Relaxed structures from a DFT study of Mn substituting for Si at the coincidence interface of C54 TiSi2(001) with Si-terminated 3C-SiC(111)

They can include metastable forms and reference structures, such as a clean host or a free molecule. Learned potentials proposed many of the starting structures, and made any amorphous part.

A slab (C28MnSi69Ti21, net moment 0.8 μB), relaxed in r2SCAN with the first 23 atoms held:
119
Lattice="7.1153 4.1324 0 -7.1577 4.1324 0 0 0 36.32" pbc="T T F"
Si 2.013 2.316 14.02
Si -1.06 2.913 13.993
Si 0.956 5.28 13.977
Si -2.12 5.855 14.02
Si -0.066 8.226 14.012
Si -4.133 3.515 14.056
Si 4.022 4.667 14.057
C -3.802 5.279 14.547
C 0.277 1.771 14.618
C -0.731 4.649 14.614
C -2.76 2.281 14.693
C 5.426 3.492 14.686
C 2.333 4.121 14.692
C 1.263 7.054 14.693
Ti -1.344 1.059 16.422
Si 0.933 2.021 16.514
Si -1.376 4.418 16.481
Ti 0.907 5.341 16.52
Si -3.173 2.805 16.6
Si 2.775 3.618 16.587
Si -6.112 3.726 16.58
Si -1.448 6.82 16.588
Ti -3.806 5.271 16.728
Si 2.006 2.319 6.502
Si -1.057 2.916 6.504
Si -4.112 3.499 6.5
Si 4.035 4.677 6.502
Si 0.969 5.273 6.504
Si -2.089 5.854 6.5
Si -0.063 8.227 6.503
C 0.304 1.733 7.103
C -2.753 2.316 7.102
C 5.397 3.494 7.097
C 2.332 4.092 7.099
C -0.728 4.682 7.11
C -3.79 5.272 7.101
C 1.302 7.046 7.101
Si 0.304 1.729 9.001
Si -2.756 2.318 8.999
Si 5.394 3.498 8.995
Si 2.331 4.09 8.997
Si -0.733 4.682 9.002
Si -3.791 5.273 8.999
Si 1.302 7.044 9
C -1.395 1.134 9.616
C 3.695 2.912 9.617
C 0.629 3.503 9.614
C -2.433 4.092 9.619
C -5.487 4.682 9.621
C 2.664 5.857 9.62
C -0.396 6.454 9.614
Si -1.398 1.135 11.506
Si 3.695 2.909 11.511
Si 0.625 3.494 11.5
Si -2.439 4.093 11.512
Si -5.484 4.684 11.516
Si 2.671 5.859 11.511
Si -0.405 6.46 11.501
C 1.986 2.336 12.121
C -1.083 2.905 12.113
C -4.131 3.482 12.143
C 0.964 5.272 12.117
C -2.089 5.87 12.121
C -0.07 8.229 12.126
C 4.029 4.672 12.152
Ti -0.23 3.202 18.559
Si -0.167 0.467 18.716
Si -2.612 1.712 18.678
Ti -4.901 3.178 18.684
Ti 4.454 3.219 18.677
Si 2.184 4.673 18.693
Si -0.289 5.937 18.737
Si 2.1 1.778 18.83
Si -2.563 4.63 18.832
Si -0.265 1.812 20.807
Si -0.192 4.58 20.812
Ti -2.601 3.165 20.85
Ti 2.146 3.231 20.856
Si -4.977 4.565 20.868
Si 4.581 4.582 20.856
Si 2.086 5.945 20.856
Si -2.633 5.969 20.866
Ti -0.245 7.333 20.854
Ti 0.964 1.141 22.98
Si -1.364 2.547 22.985
Si 3.361 2.513 22.973
Si -3.821 3.867 22.982
Si 0.916 3.858 22.991
Si 5.689 3.867 22.964
Ti -1.42 5.25 22.976
Ti 3.333 5.265 22.976
Si 0.976 6.655 22.976
Ti -1.433 1.128 25.082
Si -3.749 2.535 25.118
Si 3.308 3.848 25.071
Si -6.188 3.861 25.099
Ti -3.795 5.263 25.106
Ti 0.958 5.265 25.107
Si -1.415 6.657 25.081
Si 0.968 2.54 25.157
Si -1.456 3.869 25.18
Si -0.155 0.564 27.137
Ti 4.519 3.15 27.218
Si 2.215 4.558 27.206
Si -0.326 5.97 27.2
Si -2.612 1.735 27.251
Si 2.169 1.8 27.252
Ti -5.01 3.168 27.289
Si -2.642 4.555 27.31
Ti -0.211 3.285 27.409
Mn -0.058 7.521 29.02
Si 0.967 5.392 29.289
Si 0.093 1.574 29.387
Ti -2.671 2.907 29.39
Ti 2.339 3.227 29.358
Si -4.581 4.772 29.352
Ti -1.739 5.669 29.401
Si 4.883 4.312 29.539
Si -0.313 3.651 30.26

A slab (C28MnSi69Ti21, net moment 1.2 μB), relaxed in r2SCAN with the first 23 atoms held:
119
Lattice="7.1153 4.1324 0 -7.1577 4.1324 0 0 0 36.32" pbc="T T F"
Si 2.013 2.316 14.02
Si -1.06 2.913 13.993
Si 0.956 5.28 13.977
Si -2.12 5.855 14.02
Si -0.066 8.226 14.012
Si -4.133 3.515 14.056
Si 4.022 4.667 14.057
C -3.802 5.279 14.547
C 0.277 1.771 14.618
C -0.731 4.649 14.614
C -2.76 2.281 14.693
C 5.426 3.492 14.686
C 2.333 4.121 14.692
C 1.263 7.054 14.693
Ti -1.344 1.059 16.422
Si 0.933 2.021 16.514
Si -1.376 4.418 16.481
Ti 0.907 5.341 16.52
Si -3.173 2.805 16.6
Si 2.775 3.618 16.587
Si -6.112 3.726 16.58
Si -1.448 6.82 16.588
Ti -3.806 5.271 16.728
Si 2.005 2.318 6.502
Si -1.057 2.916 6.504
Si -4.112 3.499 6.5
Si 4.035 4.677 6.501
Si 0.969 5.273 6.504
Si -2.089 5.854 6.5
Si -0.063 8.226 6.503
C 0.304 1.733 7.103
C -2.753 2.316 7.102
C 5.397 3.494 7.097
C 2.332 4.092 7.099
C -0.728 4.682 7.11
C -3.79 5.271 7.101
C 1.301 7.046 7.101
Si 0.304 1.729 9.001
Si -2.756 2.318 8.999
Si 5.394 3.498 8.995
Si 2.331 4.09 8.997
Si -0.733 4.682 9.002
Si -3.792 5.273 8.999
Si 1.302 7.044 9
C -1.395 1.134 9.616
C 3.695 2.912 9.617
C 0.629 3.503 9.614
C -2.433 4.091 9.619
C -5.487 4.682 9.621
C 2.664 5.857 9.62
C -0.396 6.454 9.614
Si -1.398 1.134 11.506
Si 3.695 2.909 11.511
Si 0.625 3.494 11.5
Si -2.439 4.093 11.512
Si -5.484 4.684 11.516
Si 2.671 5.859 11.511
Si -0.405 6.46 11.501
C 1.986 2.336 12.121
C -1.083 2.905 12.113
C -4.131 3.482 12.143
C 0.964 5.272 12.117
C -2.089 5.87 12.121
C -0.07 8.229 12.126
C 4.029 4.672 12.152
Ti -0.231 3.202 18.558
Si -0.167 0.466 18.716
Si -2.61 1.713 18.679
Ti -4.901 3.177 18.685
Ti 4.454 3.22 18.677
Si 2.183 4.671 18.695
Si -0.291 5.937 18.738
Si 2.1 1.779 18.829
Si -2.562 4.631 18.83
Si -0.263 1.815 20.802
Ti -2.603 3.169 20.847
Si -0.19 4.578 20.809
Ti 2.147 3.229 20.861
Si -4.974 4.565 20.864
Si 4.579 4.583 20.859
Si 2.085 5.944 20.863
Si -2.639 5.971 20.864
Ti -0.244 7.332 20.857
Ti 0.965 1.137 22.968
Si -1.365 2.546 22.969
Si 3.366 2.517 22.985
Si -3.826 3.872 22.989
Si 0.917 3.865 22.996
Si 5.68 3.859 22.965
Ti -1.418 5.253 22.965
Ti 3.333 5.267 22.988
Si 0.987 6.658 22.985
Ti -1.414 1.128 25.067
Si -3.759 2.527 25.133
Si 0.971 2.519 25.129
Si -6.216 3.873 25.112
Si -1.452 3.869 25.126
Si 3.293 3.866 25.096
Ti -3.8 5.264 25.134
Ti 0.949 5.269 25.138
Si -1.39 6.646 25.107
Si -0.272 0.416 27.199
Si -2.601 1.725 27.225
Ti 4.462 3.074 27.209
Si 2.088 1.821 27.267
Ti -4.988 3.237 27.318
Ti -0.229 3.207 27.3
Si -2.61 4.523 27.302
Si 2.171 4.615 27.269
Si -0.285 5.966 27.266
Mn 0.582 1.336 29.228
Si 5.328 4.447 29.255
Si 0.444 7.14 29.318
Ti -2.284 2.915 29.387
Ti 2.616 3.28 29.355
Si -4.134 4.854 29.43
Ti -1.644 5.657 29.4
Si 2.448 5.837 29.396
Si 0.142 3.715 29.863

A slab (C28MnSi69Ti21, net moment 2.1 μB), relaxed in r2SCAN with the first 23 atoms held:
119
Lattice="7.1153 4.1324 0 -7.1577 4.1324 0 0 0 36.32" pbc="T T F"
Si 2.013 2.316 14.02
Si -1.06 2.913 13.993
Si 0.956 5.28 13.977
Si -2.12 5.855 14.02
Si -0.066 8.226 14.012
Si -4.133 3.515 14.056
Si 4.022 4.667 14.057
C -3.802 5.279 14.547
C 0.277 1.771 14.618
C -0.731 4.649 14.614
C -2.76 2.281 14.693
C 5.426 3.492 14.686
C 2.333 4.121 14.692
C 1.263 7.054 14.693
Ti -1.344 1.059 16.422
Si 0.933 2.021 16.514
Si -1.376 4.418 16.481
Ti 0.907 5.341 16.52
Si -3.173 2.805 16.6
Si 2.775 3.618 16.587
Si -6.112 3.726 16.58
Si -1.448 6.82 16.588
Ti -3.806 5.271 16.728
Si 2.006 2.318 6.502
Si -1.057 2.916 6.504
Si -4.112 3.499 6.5
Si 4.035 4.677 6.502
Si 0.969 5.273 6.504
Si -2.089 5.854 6.5
Si -0.063 8.226 6.503
C 0.304 1.733 7.103
C -2.753 2.316 7.102
C 5.397 3.494 7.097
C 2.332 4.092 7.1
C -0.728 4.682 7.11
C -3.79 5.271 7.102
C 1.302 7.045 7.101
Si 0.304 1.729 9.001
Si -2.756 2.318 8.999
Si 5.394 3.498 8.995
Si 2.331 4.09 8.998
Si -0.733 4.682 9.003
Si -3.791 5.273 8.999
Si 1.302 7.043 9
C -1.395 1.134 9.616
C 3.695 2.912 9.617
C 0.629 3.502 9.615
C -2.433 4.091 9.619
C -5.487 4.681 9.622
C 2.664 5.857 9.62
C -0.396 6.454 9.614
Si -1.398 1.134 11.507
Si 3.695 2.909 11.511
Si 0.625 3.494 11.501
Si -2.439 4.093 11.512
Si -5.484 4.683 11.516
Si 2.671 5.859 11.512
Si -0.405 6.46 11.501
C 1.986 2.336 12.121
C -1.083 2.905 12.113
C -4.131 3.482 12.143
C 0.964 5.272 12.117
C -2.089 5.87 12.121
C -0.07 8.229 12.126
C 4.029 4.672 12.152
Ti -0.23 3.202 18.557
Si -0.165 0.468 18.715
Si -2.609 1.712 18.678
Ti -4.9 3.179 18.686
Ti 4.454 3.22 18.68
Si 2.183 4.674 18.694
Si -0.287 5.94 18.738
Si 2.099 1.779 18.827
Si -2.561 4.635 18.831
Si -0.262 1.814 20.8
Ti -2.596 3.168 20.842
Si -0.19 4.582 20.807
Ti 2.153 3.232 20.856
Si -4.969 4.566 20.864
Si 4.582 4.585 20.863
Si 2.099 5.946 20.862
Si -2.634 5.971 20.869
Ti -0.241 7.335 20.857
Ti 0.969 1.145 22.968
Si 3.367 2.527 22.983
Si -1.359 2.553 22.972
Si -3.813 3.871 22.974
Si 0.916 3.865 22.981
Si 5.69 3.865 22.967
Ti -1.415 5.257 22.977
Ti 3.34 5.262 22.997
Si 0.983 6.653 22.972
Ti -1.417 1.135 25.062
Si -3.763 2.536 25.114
Si 0.997 2.559 25.119
Si -6.192 3.862 25.081
Si 3.319 3.862 25.136
Ti -3.788 5.264 25.101
Ti 0.968 5.266 25.107
Si -1.395 6.655 25.117
Si -1.442 3.873 25.157
Si -0.083 0.659 27.094
Si 2.164 1.793 27.223
Si -2.558 1.86 27.19
Si -0.273 5.901 27.227
Ti -5.002 3.216 27.275
Ti 4.557 3.185 27.27
Si -2.64 4.606 27.284
Si 2.177 4.583 27.287
Ti -0.198 3.268 27.387
Si -0.145 7.624 29.012
Si 3.904 4.831 29.217
Si -4.364 4.79 29.3
Ti -2.501 3.084 29.385
Ti 2.121 3.07 29.379
Ti -1.734 5.692 29.379
Mn 1.364 5.714 29.433
Si -0.225 1.734 29.533
Si -0.151 3.943 30.203

A slab (C28Si70Ti21, net moment 1 μB), relaxed in r2SCAN with the first 23 atoms held:
119
Lattice="7.1153 4.1324 0 -7.1577 4.1324 0 0 0 36.32" pbc="T T F"
Si 2.013 2.316 14.02
Si -1.06 2.913 13.993
Si 0.956 5.28 13.977
Si -2.12 5.855 14.02
Si -0.066 8.226 14.012
Si -4.133 3.515 14.056
Si 4.022 4.667 14.057
C -3.802 5.279 14.547
C 0.277 1.771 14.618
C -0.731 4.649 14.614
C -2.76 2.281 14.693
C 5.426 3.492 14.686
C 2.333 4.121 14.692
C 1.263 7.054 14.693
Ti -1.344 1.059 16.422
Si 0.933 2.021 16.514
Si -1.376 4.418 16.481
Ti 0.907 5.341 16.52
Si -3.173 2.805 16.6
Si 2.775 3.618 16.587
Si -6.112 3.726 16.58
Si -1.448 6.82 16.588
Ti -3.806 5.271 16.728
Si 2.005 2.319 6.502
Si -1.057 2.916 6.504
Si -4.112 3.499 6.5
Si 4.035 4.677 6.501
Si 0.969 5.273 6.504
Si -2.089 5.854 6.5
Si -0.063 8.227 6.503
C 0.304 1.733 7.103
C -2.753 2.316 7.102
C 5.397 3.494 7.097
C 2.332 4.092 7.099
C -0.728 4.682 7.11
C -3.79 5.272 7.101
C 1.301 7.046 7.101
Si 0.304 1.729 9.001
Si -2.756 2.318 8.999
Si 5.394 3.498 8.995
Si 2.331 4.09 8.997
Si -0.733 4.682 9.002
Si -3.792 5.273 8.999
Si 1.302 7.044 9
C -1.395 1.134 9.616
C 3.695 2.912 9.617
C 0.629 3.503 9.614
C -2.433 4.092 9.619
C -5.487 4.682 9.621
C 2.664 5.857 9.62
C -0.396 6.454 9.614
Si -1.398 1.135 11.506
Si 3.695 2.909 11.511
Si 0.625 3.494 11.5
Si -2.439 4.093 11.511
Si -5.484 4.684 11.516
Si 2.671 5.859 11.511
Si -0.405 6.46 11.501
C 1.986 2.336 12.121
C -1.083 2.905 12.113
C -4.131 3.482 12.143
C 0.964 5.272 12.117
C -2.089 5.87 12.121
C -0.07 8.229 12.126
C 4.029 4.672 12.152
Ti -0.23 3.201 18.558
Si -0.166 0.466 18.716
Si -2.61 1.713 18.678
Ti -4.9 3.178 18.685
Ti 4.453 3.219 18.679
Si 2.184 4.674 18.692
Si -0.288 5.94 18.736
Si 2.099 1.776 18.829
Si -2.562 4.628 18.831
Si -0.265 1.81 20.806
Si -0.191 4.581 20.807
Ti -2.6 3.166 20.85
Ti 2.149 3.229 20.854
Si -4.974 4.566 20.869
Si 4.577 4.585 20.857
Si 2.092 5.945 20.858
Si -2.634 5.966 20.866
Ti -0.245 7.333 20.856
Ti 0.964 1.137 22.982
Si -1.362 2.546 22.981
Si 3.361 2.51 22.973
Si -3.821 3.867 22.985
Si 0.914 3.854 22.974
Si 5.689 3.883 22.958
Ti -1.418 5.251 22.975
Ti 3.333 5.265 22.991
Si 0.98 6.652 22.969
Ti -1.433 1.132 25.092
Si -3.757 2.547 25.13
Si 0.986 2.554 25.136
Si -6.182 3.841 25.1
Si 3.314 3.84 25.088
Ti -3.792 5.263 25.114
Ti 0.959 5.253 25.094
Si -1.427 6.681 25.059
Si -1.452 3.861 25.163
Si -0.061 0.664 27.098
Si -0.365 5.917 27.121
Ti 4.532 3.147 27.247
Si 2.245 4.578 27.212
Si -2.622 1.779 27.264
Si 2.15 1.79 27.255
Ti -5.006 3.19 27.34
Si -2.63 4.553 27.297
Ti -0.199 3.289 27.417
Si 1.031 5.47 29.1
Si -0.078 7.632 29.052
Si -4.255 4.873 29.326
Ti -2.488 3.018 29.414
Ti 2.24 3.18 29.391
Si 4.505 4.557 29.388
Ti -1.666 5.701 29.372
Si -0.163 1.707 29.462
Si -0.171 3.852 30.327

A slab (C28MnSi69Ti21, net moment 0.4 μB), relaxed in r2SCAN with the first 23 atoms held:
119
Lattice="7.1153 4.1324 0 -7.1577 4.1324 0 0 0 36.32" pbc="T T F"
Si 2.013 2.316 14.02
Si -1.06 2.913 13.993
Si 0.956 5.28 13.977
Si -2.12 5.855 14.02
Si -0.066 8.226 14.012
Si -4.133 3.515 14.056
Si 4.022 4.667 14.057
C -3.802 5.279 14.547
C 0.277 1.771 14.618
C -0.731 4.649 14.614
C -2.76 2.281 14.693
C 5.426 3.492 14.686
C 2.333 4.121 14.692
C 1.263 7.054 14.693
Ti -1.344 1.059 16.422
Si 0.933 2.021 16.514
Si -1.376 4.418 16.481
Ti 0.907 5.341 16.52
Si -3.173 2.805 16.6
Si 2.775 3.618 16.587
Si -6.112 3.726 16.58
Si -1.448 6.82 16.588
Ti -3.806 5.271 16.728
Mn 0.304 1.727 4.705
Si 1.974 2.306 6.474
Si -1.031 2.892 6.462
Si -4.12 3.503 6.502
Si 4.041 4.683 6.503
Si 0.969 5.265 6.504
Si -2.09 5.862 6.514
Si -0.05 8.251 6.467
C -2.75 2.325 7.091
C 5.405 3.501 7.092
C 2.338 4.084 7.088
C -0.731 4.677 7.096
C -3.793 5.276 7.095
C 1.298 7.04 7.095
C 0.306 1.728 7.212
Si 0.304 1.727 9.038
Si -2.753 2.32 8.991
Si 5.397 3.502 8.991
Si 2.332 4.087 8.991
Si -0.732 4.679 8.992
Si -3.795 5.274 8.995
Si 1.301 7.043 8.995
C -1.403 1.134 9.633
C 3.696 2.912 9.616
C 0.631 3.51 9.629
C -2.432 4.093 9.617
C -5.482 4.675 9.639
C 2.665 5.856 9.616
C -0.397 6.454 9.613
Si -1.403 1.134 11.51
Si 3.694 2.909 11.507
Si 0.626 3.5 11.503
Si -2.438 4.093 11.508
Si -5.481 4.68 11.521
Si 2.672 5.859 11.507
Si -0.405 6.461 11.497
C 1.986 2.336 12.127
C -1.083 2.906 12.118
C 0.965 5.276 12.123
C -2.089 5.87 12.124
C -0.071 8.229 12.131
C -4.128 3.48 12.15
C 4.026 4.67 12.159
Ti -0.231 3.203 18.56
Si -0.169 0.466 18.718
Si -2.612 1.713 18.68
Ti -4.9 3.178 18.684
Ti 4.452 3.222 18.677
Si 2.183 4.676 18.695
Si -0.288 5.942 18.737
Si 2.098 1.776 18.828
Si -2.561 4.631 18.831
Si -0.264 1.815 20.806
Si -0.196 4.582 20.807
Ti -2.602 3.168 20.85
Ti 2.146 3.231 20.852
Si -4.972 4.566 20.864
Si 4.579 4.581 20.864
Si 2.081 5.948 20.863
Si -2.641 5.972 20.863
Ti -0.249 7.336 20.864
Ti 0.966 1.141 22.967
Si -1.372 2.533 22.986
Si 3.363 2.524 22.973
Si -3.821 3.867 22.985
Si 0.913 3.869 22.976
Si 5.683 3.873 22.99
Ti -1.419 5.258 22.964
Ti 3.329 5.27 22.988
Si 0.981 6.675 22.992
Ti -1.384 1.126 25.128
Si -3.758 2.531 25.128
Si 0.974 2.536 25.101
Si -6.215 3.877 25.136
Si -1.447 3.872 25.11
Si 3.309 3.875 25.093
Ti -3.805 5.268 25.108
Ti 0.938 5.269 25.106
Si -1.384 6.649 25.109
Si 2.035 1.778 27.225
Ti 4.46 3.149 27.2
Si 2.114 4.571 27.209
Si -2.585 1.769 27.251
Ti -4.926 3.239 27.305
Ti -0.243 3.227 27.268
Si -2.552 4.637 27.255
Si -0.214 6.042 27.25
Si -0.15 0.421 27.367
Si -4.106 5.003 29.215
Ti -2.451 3.127 29.349
Ti 2.265 3.209 29.348
Si 2.469 5.723 29.269
Ti -1.693 6.058 29.304
Si 4.722 4.603 29.401
Si -0.084 1.837 29.487
Si -0.017 4.213 29.751

A slab (C28MnSi69Ti21, net moment 1.7 μB), relaxed in r2SCAN with the first 23 atoms held:
119
Lattice="7.1153 4.1324 0 -7.1577 4.1324 0 0 0 36.32" pbc="T T F"
Si 2.013 2.316 14.02
Si -1.06 2.913 13.993
Si 0.956 5.28 13.977
Si -2.12 5.855 14.02
Si -0.066 8.226 14.012
Si -4.133 3.515 14.056
Si 4.022 4.667 14.057
C -3.802 5.279 14.547
C 0.277 1.771 14.618
C -0.731 4.649 14.614
C -2.76 2.281 14.693
C 5.426 3.492 14.686
C 2.333 4.121 14.692
C 1.263 7.054 14.693
Ti -1.344 1.059 16.422
Si 0.933 2.021 16.514
Si -1.376 4.418 16.481
Ti 0.907 5.341 16.52
Si -3.173 2.805 16.6
Si 2.775 3.618 16.587
Si -6.112 3.726 16.58
Si -1.448 6.82 16.588
Ti -3.806 5.271 16.728
Si 2.006 2.318 6.502
Si -1.057 2.916 6.504
Si -4.112 3.499 6.5
Si 4.035 4.677 6.501
Si 0.969 5.273 6.504
Si -2.089 5.854 6.5
Si -0.063 8.226 6.503
C 0.304 1.733 7.103
C -2.753 2.316 7.102
C 5.397 3.494 7.097
C 2.332 4.092 7.099
C -0.728 4.682 7.11
C -3.79 5.271 7.101
C 1.302 7.046 7.101
Si 0.304 1.729 9.001
Si -2.756 2.318 8.999
Si 5.394 3.498 8.995
Si 2.331 4.09 8.997
Si -0.733 4.682 9.002
Si -3.792 5.273 8.999
Si 1.302 7.044 9
C -1.395 1.134 9.616
C 3.695 2.912 9.617
C 0.629 3.503 9.614
C -2.433 4.091 9.619
C -5.487 4.682 9.621
C 2.664 5.857 9.62
C -0.396 6.454 9.614
Si -1.398 1.134 11.506
Si 3.695 2.909 11.511
Si 0.625 3.494 11.5
Si -2.439 4.093 11.512
Si -5.484 4.684 11.516
Si 2.671 5.859 11.511
Si -0.405 6.46 11.501
C 1.986 2.336 12.121
C -1.083 2.905 12.113
C -4.131 3.482 12.143
C 0.964 5.272 12.117
C -2.089 5.87 12.121
C -0.07 8.229 12.126
C 4.029 4.672 12.152
Ti -0.228 3.204 18.561
Si -0.169 0.465 18.717
Si -2.61 1.711 18.678
Ti -4.899 3.178 18.684
Ti 4.454 3.219 18.676
Si 2.186 4.677 18.696
Si -0.287 5.939 18.738
Si 2.1 1.778 18.829
Si -2.56 4.631 18.827
Si -0.254 1.815 20.803
Ti -2.603 3.168 20.842
Si -0.19 4.583 20.813
Ti 2.15 3.231 20.856
Si -4.969 4.568 20.868
Si 4.58 4.58 20.855
Si -2.635 5.967 20.865
Si 2.077 5.95 20.871
Ti -0.239 7.33 20.862
Si -1.37 2.538 22.95
Ti 0.967 1.133 22.981
Si 3.366 2.514 22.98
Si -3.825 3.874 22.988
Si 0.926 3.869 22.989
Si 5.694 3.858 22.964
Ti -1.413 5.262 22.977
Ti 3.337 5.265 22.983
Si 0.994 6.695 23.021
Ti -1.406 1.129 25.035
Si -3.737 2.52 25.123
Si 0.965 2.522 25.124
Si -1.431 3.834 25.098
Si 3.292 3.866 25.084
Ti -3.778 5.261 25.123
Ti 0.94 5.266 25.124
Si -1.394 6.694 25.136
Si -6.239 3.924 25.218
Si -2.546 1.675 27.203
Ti 4.323 2.989 27.216
Si -2.49 4.522 27.245
Si 2.141 4.546 27.213
Si 1.87 1.621 27.264
Ti -4.865 3.166 27.321
Ti -0.218 3.243 27.304
Si -0.247 6.012 27.263
Mn -0.407 0.312 27.427
Si -3.982 4.908 29.155
Ti -2.225 2.945 29.335
Si 2.628 5.709 29.254
Si 0.495 7.353 29.328
Ti 2.412 3.188 29.353
Si 4.942 4.415 29.427
Ti -1.654 5.92 29.371
Si 0.201 1.707 29.475
Si 0.134 4.125 29.828

A slab (C28MnSi69Ti21, net moment 3.7 μB), relaxed in r2SCAN with the first 23 atoms held:
119
Lattice="7.1153 4.1324 0 -7.1577 4.1324 0 0 0 36.32" pbc="T T F"
Si 2.013 2.316 14.02
Si -1.06 2.913 13.993
Si 0.956 5.28 13.977
Si -2.12 5.855 14.02
Si -0.066 8.226 14.012
Si -4.133 3.515 14.056
Si 4.022 4.667 14.057
C -3.802 5.279 14.547
C 0.277 1.771 14.618
C -0.731 4.649 14.614
C -2.76 2.281 14.693
C 5.426 3.492 14.686
C 2.333 4.121 14.692
C 1.263 7.054 14.693
Ti -1.344 1.059 16.422
Si 0.933 2.021 16.514
Si -1.376 4.418 16.481
Ti 0.907 5.341 16.52
Si -3.173 2.805 16.6
Si 2.775 3.618 16.587
Si -6.112 3.726 16.58
Si -1.448 6.82 16.588
Ti -3.806 5.271 16.728
Si 2.006 2.318 6.502
Si -1.057 2.916 6.504
Si -4.112 3.499 6.499
Si 4.035 4.677 6.501
Si 0.969 5.273 6.504
Si -2.089 5.854 6.5
Si -0.063 8.226 6.503
C 0.304 1.733 7.103
C -2.753 2.316 7.102
C 5.397 3.494 7.097
C 2.332 4.092 7.099
C -0.728 4.682 7.11
C -3.79 5.271 7.101
C 1.302 7.046 7.101
Si 0.304 1.729 9.001
Si -2.756 2.318 8.999
Si 5.394 3.498 8.995
Si 2.331 4.09 8.997
Si -0.733 4.682 9.002
Si -3.792 5.273 8.999
Si 1.302 7.044 8.999
C -1.395 1.134 9.616
C 3.695 2.912 9.617
C 0.629 3.503 9.614
C -2.433 4.091 9.619
C -5.487 4.682 9.621
C 2.664 5.857 9.62
C -0.396 6.454 9.614
Si -1.398 1.135 11.506
Si 3.695 2.909 11.511
Si 0.625 3.494 11.5
Si -2.439 4.093 11.511
Si -5.484 4.684 11.516
Si 2.671 5.859 11.511
Si -0.405 6.46 11.501
C 1.986 2.336 12.121
C -1.083 2.905 12.113
C -4.131 3.482 12.143
C 0.964 5.272 12.117
C -2.089 5.87 12.121
C -0.07 8.229 12.126
C 4.029 4.672 12.152
Ti -0.229 3.203 18.561
Si -0.169 0.469 18.718
Si -2.61 1.713 18.683
Ti -4.899 3.179 18.683
Ti 4.454 3.222 18.679
Si 2.185 4.677 18.692
Si -0.286 5.944 18.738
Si 2.1 1.775 18.827
Si -2.56 4.632 18.831
Si -0.265 1.813 20.812
Ti 2.152 3.229 20.847
Si -0.194 4.581 20.804
Ti -2.598 3.169 20.854
Si -4.971 4.568 20.867
Si 4.589 4.582 20.872
Si 2.094 5.947 20.857
Si -2.64 5.973 20.866
Ti -0.25 7.34 20.862
Ti 0.969 1.131 22.981
Si 3.367 2.527 22.982
Si -1.372 2.551 22.993
Si -3.814 3.876 22.993
Si 0.924 3.865 22.957
Si 5.687 3.852 23.014
Ti -1.415 5.267 22.967
Ti 3.334 5.277 22.995
Si 0.981 6.666 22.963
Ti -1.388 1.145 25.113
Si -3.74 2.55 25.138
Si 1.001 2.556 25.08
Si -6.192 3.808 25.13
Si -1.435 3.916 25.133
Si 3.33 3.877 25.109
Ti -3.793 5.277 25.121
Ti 0.965 5.261 25.051
Si -1.353 6.62 25.17
Si -0.074 0.538 27.179
Si 2.087 1.843 27.229
Ti -0.234 3.158 27.249
Si 2.082 4.627 27.192
Si -2.599 1.768 27.265
Ti 4.478 3.209 27.272
Ti -4.883 3.301 27.334
Si -2.502 4.723 27.327
Mn -0.212 5.902 27.456
Si 0.046 7.617 29.233
Si -4.223 4.991 29.269
Si 2.383 5.805 29.255
Ti -2.465 3.098 29.368
Ti 2.192 3.288 29.384
Si -0.109 1.862 29.47
Si 4.64 4.589 29.557
Si -0.126 4.31 29.728
Ti -1.997 6.137 29.66
